Relaxed structures: P-4m2 CdZnTe2(100) [zincblende (110)] on Pnma Sr2Si(100)

5 cells of CdZnTe2(100) on 3 of Sr2Si(100), with [02-1] along [011]; the film is strained by +4.8% and −0.8% in the plane and −1.4% along its normal. The learned potential PET-MAD placed the film on the substrate, for up to three pairs of terminations. DFT then relaxed up to 6 Å on each side of the interface, with the rest of the substrate held and the rest of the film rigid, and the same atoms of each slab alone.

The interface (25 Cd, 36 Si, 72 Sr, 50 Te and 25 Zn atoms), relaxed in r2SCAN+rVV10:
208
Lattice="5.1204 9.5599 0 -10.2409 9.5599 0 0 0 57.6" pbc="T T F"
Sr -3.839 7.679 6.509
Sr 1.281 7.679 6.509
Sr -3.839 17.239 6.509
Sr -3.842 3.753 7.002
Sr 1.278 3.753 7.002
Sr -3.842 13.313 7.002
Si -1.276 5.834 7.772
Si -6.396 15.394 7.772
Si -1.276 15.394 7.772
Si -8.959 10.506 8.195
Si -3.839 10.506 8.195
Si 1.282 10.506 8.195
Sr -6.398 8.96 8.851
Sr -1.278 8.96 8.851
Sr 3.843 8.96 8.851
Sr -1.274 3.102 9.833
Sr -6.395 12.662 9.833
Sr -1.274 12.662 9.833
Sr -3.834 6.441 10.177
Sr 1.287 6.441 10.177
Sr -3.834 16.001 10.177
Sr -8.962 10.287 11.346
Sr -3.841 10.287 11.346
Sr 1.279 10.287 11.346
Si -3.84 3.799 12.111
Si 1.28 3.799 12.111
Si -6.401 8.579 12.055
Si -1.28 8.579 12.055
Si 3.84 8.579 12.055
Si -3.84 13.358 12.111
Sr -1.28 5.524 12.876
Sr -6.401 15.084 12.876
Sr -1.28 15.084 12.876
Sr -1.28 1.676 13.951
Sr -6.401 11.236 13.951
Sr -1.28 11.236 13.951
Sr -3.84 7.884 14.26
Sr 1.28 7.883 14.26
Sr -3.84 17.443 14.26
Sr -3.84 4.036 15.335
Sr 1.28 4.036 15.335
Sr -3.84 13.595 15.335
Si -1.28 5.761 16.1
Si -6.401 15.321 16.1
Si -1.28 15.321 16.1
Si -8.961 10.541 16.157
Si -3.84 10.541 16.157
Si 1.28 10.541 16.157
Sr -6.401 8.816 16.922
Sr -1.28 8.816 16.922
Sr 3.84 8.816 16.922
Sr -1.28 3.103 17.996
Sr -6.401 12.663 17.996
Sr -1.28 12.663 17.996
Sr -3.84 6.456 18.306
Sr 1.28 6.456 18.306
Sr -3.84 16.016 18.306
Sr -8.961 10.304 19.381
Sr -3.84 10.304 19.381
Sr 1.28 10.304 19.381
Si -6.401 8.579 20.145
Si -1.28 8.579 20.145
Si 3.84 8.579 20.145
Si -3.84 3.799 20.202
Si 1.28 3.799 20.202
Si -3.84 13.358 20.202
Sr -1.28 5.524 20.967
Sr -6.401 15.084 20.967
Sr -1.28 15.084 20.967
Sr -1.28 1.676 22.041
Sr -6.401 11.236 22.041
Sr -1.28 11.236 22.041
Sr -3.84 7.884 22.351
Sr 1.28 7.883 22.351
Sr -3.84 17.443 22.351
Sr -3.84 4.036 23.426
Sr 1.28 4.036 23.426
Sr -3.84 13.595 23.426
Si -1.28 5.761 24.191
Si -8.961 10.541 24.247
Si -3.84 10.541 24.247
Si 1.28 10.541 24.247
Si -6.401 15.321 24.191
Si -1.28 15.321 24.191
Sr 3.847 8.84 24.803
Sr -6.464 8.812 24.851
Sr -1.279 8.773 25.057
Sr -1.064 2.855 26.002
Sr -6.394 12.748 26.155
Sr -1.421 12.793 26.171
Sr -4.132 6.524 26.307
Sr -3.844 15.962 26.545
Sr 1.918 6.507 26.746
Sr 1.032 10.444 27.31
Si -3.583 3.846 27.505
Sr -4.17 10.188 27.467
Sr -8.815 10.066 27.721
Si 3.596 9.079 27.847
Si -6.418 7.988 27.947
Si -3.837 13.335 28.168
Si 1.308 3.651 28.32
Sr -1.253 5.706 28.385
Si -1.487 8.917 28.419
Cd -2.233 11.571 29.464
Cd -5.975 17.295 29.788
Cd -4.07 3.911 29.879
Cd -6.473 9.337 30.06
Sr -0.883 1.877 30.245
Sr -6.108 13.325 30.312
Sr -2.267 15.28 30.276
Cd 0.966 4.65 30.693
Sr -3.351 7.86 30.805
Sr 0.63 9.265 30.806
Te -8.966 8.844 31.346
Te -1.807 4.907 31.549
Te -4.601 10.7 31.573
Te -0.664 12.328 31.705
Te 2.574 6.646 31.765
Te -8.359 12.418 33.23
Te -4.217 14.373 33.23
Te -5.29 6.627 33.3
Te 2.897 10.456 33.294
Te -1.143 8.465 33.469
Zn -9.741 10.104 33.538
Zn -5.634 12.081 33.605
Zn -1.602 13.912 33.642
Zn -2.616 6.204 33.75
Zn 1.613 8.143 33.797
Cd 1.015 4.287 35.518
Cd -6.186 8.157 35.54
Cd 1.982 11.942 35.545
Cd -5.076 15.809 35.526
Cd -2.121 10.097 35.59
Te -8.983 8.789 35.681
Te -4.918 10.687 35.703
Te -0.8 12.576 35.74
Te -1.794 4.85 35.785
Te 2.345 6.763 35.832
Zn -2.599 6.318 37.83
Te -5.298 6.675 37.829
Zn 1.497 8.23 37.83
Te -1.202 8.587 37.829
Zn -9.768 10.142 37.83
Te 2.894 10.499 37.829
Zn -5.672 12.053 37.83
Te -8.371 12.411 37.829
Zn -1.575 13.966 37.83
Te -4.274 14.323 37.829
Cd 0.943 4.396 40.013
Te -1.859 4.987 40.013
Te 2.237 6.899 40.013
Cd -6.225 8.219 40.013
Te -9.028 8.811 40.013
Cd -2.129 10.131 40.013
Te -4.931 10.723 40.013
Cd 1.967 12.043 40.013
Te -0.835 12.635 40.013
Cd -5.201 15.867 40.013
Zn -2.599 6.318 42.198
Te -5.298 6.675 42.197
Zn 1.497 8.23 42.198
Te -1.202 8.587 42.197
Zn -9.768 10.142 42.198
Te 2.894 10.499 42.197
Zn -5.672 12.053 42.198
Te -8.371 12.411 42.197
Zn -1.575 13.966 42.198
Te -4.274 14.323 42.197
Cd 0.943 4.396 44.381
Te -1.859 4.987 44.381
Te 2.237 6.899 44.381
Cd -6.225 8.219 44.381
Te -9.028 8.811 44.381
Cd -2.129 10.131 44.381
Te -4.931 10.723 44.381
Cd 1.967 12.043 44.381
Te -0.835 12.635 44.381
Cd -5.201 15.867 44.381
Zn -2.599 6.318 46.565
Te -5.298 6.675 46.564
Zn 1.497 8.23 46.565
Te -1.202 8.587 46.564
Zn -9.768 10.142 46.565
Te 2.894 10.499 46.564
Zn -5.672 12.053 46.565
Te -8.371 12.411 46.564
Zn -1.575 13.966 46.565
Te -4.274 14.323 46.564
Te -1.852 4.934 48.704
Te 2.244 6.846 48.704
Te -9.021 8.758 48.704
Te -4.925 10.67 48.704
Te -0.828 12.582 48.704
Cd 0.957 4.332 48.835
Cd -6.212 8.156 48.835
Cd -2.115 10.068 48.835
Cd 1.981 11.98 48.835
Cd -5.188 15.804 48.835
Zn 0.23 0.948 50.37
Zn -2.842 6.684 50.37
Zn 1.254 8.596 50.37
Zn -5.914 12.42 50.37
Zn -1.818 14.332 50.37
Te -5.363 6.736 51.127
Te -1.267 8.648 51.127
Te 2.83 10.56 51.127
Te -8.435 12.472 51.127
Te -4.339 14.384 51.127

The strained slab of P-4m2 CdZnTe2(100) [zincblende (110)] alone (25 Cd, 50 Te and 25 Zn atoms), relaxed in r2SCAN+rVV10:
100
Lattice="5.1204 9.5599 0 -10.2409 9.5599 0 0 0 33.6" pbc="T T F"
Te -1.987 5.177 6.823
Te 2.108 7.088 6.824
Te -9.155 9 6.824
Te -5.06 10.912 6.822
Te -0.963 12.824 6.824
Cd 0.657 4.845 7.537
Cd -6.512 8.67 7.536
Cd -2.414 10.582 7.537
Cd 1.681 12.494 7.538
Cd -5.488 16.318 7.538
Zn -2.603 6.373 9.067
Te -5.316 6.734 9.124
Zn 1.493 8.284 9.067
Te -1.218 8.646 9.124
Zn -9.772 10.196 9.068
Te 2.878 10.558 9.125
Zn -5.676 12.108 9.066
Te -8.388 12.469 9.124
Zn -1.58 14.02 9.067
Te -4.29 14.381 9.125
Cd 0.901 4.434 11.331
Te -1.897 5.035 11.289
Te 2.199 6.947 11.288
Cd -6.268 8.259 11.331
Te -9.066 8.859 11.288
Cd -2.17 10.171 11.331
Te -4.97 10.771 11.288
Cd 1.925 12.083 11.332
Te -0.874 12.683 11.288
Cd -5.242 15.908 11.331
Zn -2.602 6.36 13.48
Te -5.301 6.718 13.479
Zn 1.494 8.272 13.48
Te -1.205 8.63 13.479
Zn -9.771 10.184 13.48
Te 2.891 10.542 13.479
Zn -5.675 12.096 13.48
Te -8.373 12.454 13.479
Zn -1.578 14.008 13.48
Te -4.277 14.366 13.479
Cd 0.941 4.438 15.663
Te -1.862 5.03 15.664
Te 2.234 6.942 15.664
Cd -6.228 8.262 15.663
Te -9.031 8.854 15.664
Cd -2.132 10.174 15.663
Te -4.934 10.766 15.664
Cd 1.965 12.086 15.663
Te -0.838 12.678 15.664
Cd -5.204 15.91 15.663
Zn -2.602 6.36 17.848
Te -5.301 6.718 17.847
Zn 1.494 8.272 17.848
Te -1.205 8.63 17.847
Zn -9.771 10.184 17.848
Te 2.891 10.542 17.847
Zn -5.675 12.096 17.848
Te -8.373 12.454 17.847
Zn -1.578 14.008 17.848
Te -4.277 14.366 17.847
Cd 0.941 4.438 20.031
Te -1.862 5.03 20.031
Te 2.234 6.942 20.031
Cd -6.228 8.262 20.031
Te -9.031 8.854 20.031
Cd -2.132 10.174 20.031
Te -4.934 10.766 20.031
Cd 1.965 12.086 20.031
Te -0.838 12.678 20.031
Cd -5.204 15.91 20.031
Zn -2.602 6.36 22.216
Te -5.301 6.718 22.215
Zn 1.494 8.272 22.216
Te -1.205 8.63 22.215
Zn -9.771 10.184 22.216
Te 2.891 10.542 22.215
Zn -5.675 12.096 22.216
Te -8.373 12.454 22.215
Zn -1.578 14.008 22.216
Te -4.277 14.366 22.215
Te -1.855 4.977 24.355
Te 2.241 6.889 24.355
Te -9.024 8.801 24.355
Te -4.928 10.713 24.355
Te -0.831 12.625 24.355
Cd 0.954 4.375 24.485
Cd -6.215 8.199 24.485
Cd -2.118 10.111 24.485
Cd 1.978 12.023 24.485
Cd -5.191 15.847 24.485
Zn 0.227 0.991 26.02
Zn -2.845 6.727 26.02
Zn 1.251 8.639 26.02
Zn -5.917 12.463 26.02
Zn -1.821 14.375 26.02
Te -5.366 6.779 26.778
Te -1.27 8.691 26.778
Te 2.827 10.602 26.778
Te -8.438 12.515 26.778
Te -4.342 14.427 26.778

The interface (25 Cd, 36 Si, 72 Sr, 50 Te and 25 Zn atoms), relaxed in r2SCAN+rVV10:
208
Lattice="5.1204 9.5599 0 -10.2409 9.5599 0 0 0 60.48" pbc="T T F"
Sr -3.839 7.679 7.799
Sr 1.281 7.679 7.799
Sr -3.839 17.239 7.799
Sr -3.842 3.753 8.292
Sr 1.278 3.753 8.292
Sr -3.842 13.313 8.292
Si -1.276 5.834 9.062
Si -6.396 15.394 9.062
Si -1.276 15.394 9.062
Si -8.959 10.506 9.485
Si -3.839 10.506 9.485
Si 1.282 10.506 9.485
Sr -6.398 8.96 10.142
Sr -1.278 8.96 10.142
Sr 3.843 8.96 10.142
Sr -1.274 3.102 11.123
Sr -6.395 12.662 11.123
Sr -1.274 12.662 11.123
Sr -3.834 6.441 11.467
Sr 1.287 6.441 11.467
Sr -3.834 16.001 11.467
Sr -8.962 10.287 12.637
Sr -3.841 10.287 12.637
Sr 1.279 10.287 12.637
Si -6.401 8.579 13.345
Si -1.28 8.579 13.345
Si 3.84 8.579 13.345
Si -3.84 3.799 13.402
Si 1.28 3.799 13.402
Si -3.84 13.358 13.402
Sr -1.28 5.524 14.166
Sr -6.401 15.084 14.166
Sr -1.28 15.084 14.166
Sr -1.28 1.676 15.241
Sr -6.401 11.236 15.241
Sr -1.28 11.236 15.241
Sr -3.84 7.884 15.551
Sr 1.28 7.883 15.551
Sr -3.84 17.443 15.551
Sr -3.84 4.036 16.625
Sr 1.28 4.036 16.625
Sr -3.84 13.595 16.625
Si -1.28 5.761 17.39
Si -8.961 10.541 17.447
Si -3.84 10.541 17.447
Si 1.28 10.541 17.447
Si -6.401 15.321 17.39
Si -1.28 15.321 17.39
Sr -6.401 8.816 18.212
Sr -1.28 8.816 18.212
Sr 3.84 8.816 18.212
Sr -1.28 3.103 19.286
Sr -6.401 12.663 19.286
Sr -1.28 12.663 19.286
Sr -3.84 6.456 19.596
Sr 1.28 6.456 19.596
Sr -3.84 16.016 19.596
Sr -8.961 10.304 20.671
Sr -3.84 10.304 20.671
Sr 1.28 10.304 20.671
Si -6.401 8.579 21.436
Si -1.28 8.579 21.436
Si 3.84 8.579 21.436
Si -3.84 3.799 21.492
Si 1.28 3.799 21.492
Si -3.84 13.358 21.492
Sr -1.28 5.524 22.257
Sr -6.401 15.084 22.257
Sr -1.28 15.084 22.257
Sr -1.28 1.676 23.332
Sr -6.401 11.236 23.332
Sr -1.28 11.236 23.332
Sr -3.84 7.884 23.641
Sr 1.28 7.883 23.641
Sr -3.84 17.443 23.641
Sr -3.84 4.036 24.716
Sr 1.28 4.036 24.716
Sr -3.84 13.595 24.716
Si -1.28 5.761 25.481
Si -8.961 10.541 25.538
Si -3.84 10.541 25.538
Si 1.28 10.541 25.538
Si -6.401 15.321 25.481
Si -1.28 15.321 25.481
Sr 3.848 8.873 26.083
Sr -6.385 8.819 26.226
Sr -1.288 8.806 26.26
Sr -1.203 3.191 27.446
Sr -1.422 12.266 27.37
Sr -6.514 12.583 27.402
Sr 1.48 6.426 27.593
Sr -3.897 16.133 27.589
Sr -3.821 6.609 27.75
Sr 1.432 10.203 28.806
Sr -9.045 10.066 29.035
Si 3.785 8.128 29.06
Si -4.012 13.481 29.114
Si -6.499 8.34 29.263
Si -1.343 9.133 29.276
Sr -4.126 10.289 29.268
Si -3.581 3.783 29.526
Si 1.181 3.855 29.7
Sr -1.393 14.932 29.913
Sr -0.888 6.447 30.464
Sr -6.363 14.999 30.944
Zn 3.941 8.848 31.206
Zn -7.944 12.163 31.322
Zn -3.567 13.023 31.316
Sr -1.22 2.833 31.714
Zn -4.154 4.212 31.722
Sr -0.65 10.418 32.093
Sr -6.564 8.684 32.32
Te -5.635 11.835 32.647
Te 1.584 7.758 32.674
Te -9.522 9.949 32.686
Te -1.435 13.586 32.926
Te -2.254 5.661 33.208
Zn 0.344 5.714 33.704
Te 2.198 11.567 34.934
Te -4.922 15.587 34.943
Te -1.786 9.682 35.13
Te 1.306 3.881 35.236
Cd -6.041 13.053 35.213
Cd -0.201 1.407 35.254
Te -5.823 7.69 35.308
Cd 0.997 9.024 35.254
Cd -2.244 14.885 35.372
Cd -3.068 7.239 35.468
Zn 1.605 12.806 37.237
Te -9.302 9.441 37.305
Zn -2.473 10.987 37.324
Te -5.18 11.38 37.299
Te -1.094 13.241 37.336
Zn -5.526 16.667 37.265
Zn 0.57 5.269 37.388
Te -2.102 5.513 37.423
Te 2 7.497 37.351
Zn -6.59 9.123 37.359
Cd 0.003 1.398 39.515
Te 1.297 3.902 39.515
Cd -3.069 7.134 39.515
Te -5.872 7.726 39.515
Cd 1.027 9.046 39.515
Te -1.776 9.638 39.515
Te 2.321 11.55 39.515
Cd -6.142 12.87 39.515
Cd -2.045 14.782 39.515
Te -4.848 15.374 39.515
Zn -3.54 3.32 41.699
Zn 0.556 5.232 41.699
Te -2.143 5.59 41.698
Te 1.954 7.501 41.698
Zn -6.612 9.056 41.699
Te -9.311 9.413 41.698
Zn -2.516 10.968 41.699
Te -5.215 11.325 41.698
Te -1.118 13.237 41.698
Zn -5.588 16.704 41.699
Cd 0.003 1.398 43.882
Te 1.297 3.902 43.882
Cd -3.069 7.134 43.882
Te -5.872 7.726 43.882
Cd 1.027 9.046 43.882
Te -1.776 9.638 43.882
Te 2.321 11.55 43.882
Cd -6.142 12.87 43.882
Cd -2.045 14.782 43.882
Te -4.848 15.374 43.882
Zn -3.54 3.32 46.067
Zn 0.556 5.232 46.067
Te -2.143 5.59 46.066
Te 1.954 7.501 46.066
Zn -6.612 9.056 46.067
Te -9.311 9.413 46.066
Zn -2.516 10.968 46.067
Te -5.215 11.325 46.066
Te -1.118 13.237 46.066
Zn -5.588 16.704 46.067
Cd 0.003 1.398 48.25
Cd -3.069 7.134 48.25
Cd 1.027 9.046 48.25
Cd -6.142 12.87 48.25
Cd -2.045 14.782 48.25
Te 1.297 3.902 48.25
Te -5.872 7.726 48.25
Te -1.776 9.638 48.25
Te 2.321 11.55 48.25
Te -4.848 15.374 48.25
Te -2.118 5.589 50.437
Te 1.978 7.501 50.437
Te -9.287 9.413 50.437
Te -5.19 11.325 50.437
Te -1.094 13.237 50.437
Zn -3.507 3.311 50.474
Zn 0.59 5.223 50.474
Zn -6.579 9.047 50.474
Zn -2.483 10.959 50.474
Zn -5.555 16.695 50.474
Cd -0.242 1.791 52.022
Cd -3.314 7.527 52.022
Cd 0.782 9.439 52.022
Cd -6.386 13.263 52.022
Cd -2.29 15.175 52.022
Te 1.21 4.037 52.726
Te -5.959 7.861 52.726
Te -1.862 9.773 52.726
Te 2.234 11.685 52.726
Te -4.934 15.509 52.726

The strained slab of P-4m2 CdZnTe2(100) [zincblende (110)] alone (25 Cd, 50 Te and 25 Zn atoms), relaxed in r2SCAN+rVV10:
100
Lattice="5.1204 9.5599 0 -10.2409 9.5599 0 0 0 33.6" pbc="T T F"
Te -2.218 5.676 6.823
Te 1.878 7.589 6.821
Te -9.386 9.498 6.822
Te -5.29 11.412 6.821
Te -1.195 13.324 6.821
Zn -3.797 3.719 7.594
Zn 0.3 5.631 7.594
Zn -6.868 9.454 7.593
Zn -2.772 11.366 7.592
Zn -5.846 17.102 7.593
Cd -0.007 1.376 9.095
Cd -3.079 7.113 9.096
Cd 1.018 9.025 9.095
Cd -6.151 12.849 9.095
Cd -2.055 14.76 9.095
Te 1.282 3.881 9.263
Te -5.887 7.706 9.263
Te -1.79 9.619 9.262
Te 2.307 11.531 9.264
Te -4.862 15.355 9.263
Zn -3.551 3.347 11.423
Zn 0.546 5.259 11.423
Te -2.156 5.618 11.359
Te 1.941 7.53 11.359
Zn -6.623 9.083 11.423
Te -9.324 9.441 11.36
Zn -2.526 10.995 11.423
Te -5.228 11.354 11.359
Te -1.132 13.266 11.359
Zn -5.599 16.731 11.423
Cd -0.009 1.392 13.568
Te 1.285 3.896 13.568
Cd -3.081 7.128 13.568
Te -5.884 7.72 13.568
Cd 1.015 9.04 13.568
Te -1.787 9.632 13.568
Te 2.309 11.544 13.568
Cd -6.153 12.864 13.568
Cd -2.057 14.776 13.568
Te -4.86 15.368 13.568
Zn -3.552 3.315 15.752
Zn 0.545 5.226 15.752
Te -2.154 5.584 15.751
Te 1.942 7.496 15.751
Zn -6.624 9.05 15.752
Te -9.323 9.408 15.751
Zn -2.528 10.962 15.752
Te -5.227 11.32 15.751
Te -1.13 13.232 15.751
Zn -5.6 16.698 15.752
Cd -0.009 1.392 17.936
Te 1.285 3.896 17.936
Cd -3.081 7.128 17.936
Te -5.884 7.72 17.936
Cd 1.015 9.04 17.936
Te -1.787 9.632 17.936
Te 2.309 11.544 17.936
Cd -6.153 12.864 17.936
Cd -2.057 14.776 17.936
Te -4.86 15.368 17.936
Zn -3.552 3.315 20.12
Zn 0.545 5.226 20.12
Te -2.154 5.584 20.119
Te 1.942 7.496 20.119
Zn -6.624 9.05 20.12
Te -9.323 9.408 20.119
Zn -2.528 10.962 20.12
Te -5.227 11.32 20.119
Te -1.13 13.232 20.119
Zn -5.6 16.698 20.12
Cd -0.009 1.392 22.303
Te 1.285 3.896 22.303
Cd -3.081 7.128 22.303
Te -5.884 7.72 22.303
Cd 1.015 9.04 22.303
Te -1.787 9.632 22.303
Te 2.309 11.544 22.303
Cd -6.153 12.864 22.303
Cd -2.057 14.776 22.303
Te -4.86 15.368 22.303
Zn -3.518 3.306 24.527
Zn 0.578 5.218 24.527
Te -2.13 5.584 24.49
Te 1.967 7.496 24.49
Zn -6.591 9.042 24.527
Te -9.298 9.408 24.49
Zn -2.494 10.954 24.527
Te -5.202 11.32 24.49
Te -1.106 13.232 24.49
Zn -5.567 16.689 24.527
Cd -0.254 1.786 26.075
Cd -3.326 7.522 26.075
Cd 0.77 9.434 26.075
Cd -6.398 13.258 26.075
Cd -2.302 15.17 26.075
Te 1.198 4.032 26.779
Te -5.97 7.856 26.779
Te -1.874 9.768 26.779
Te 2.222 11.68 26.779
Te -4.946 15.504 26.779
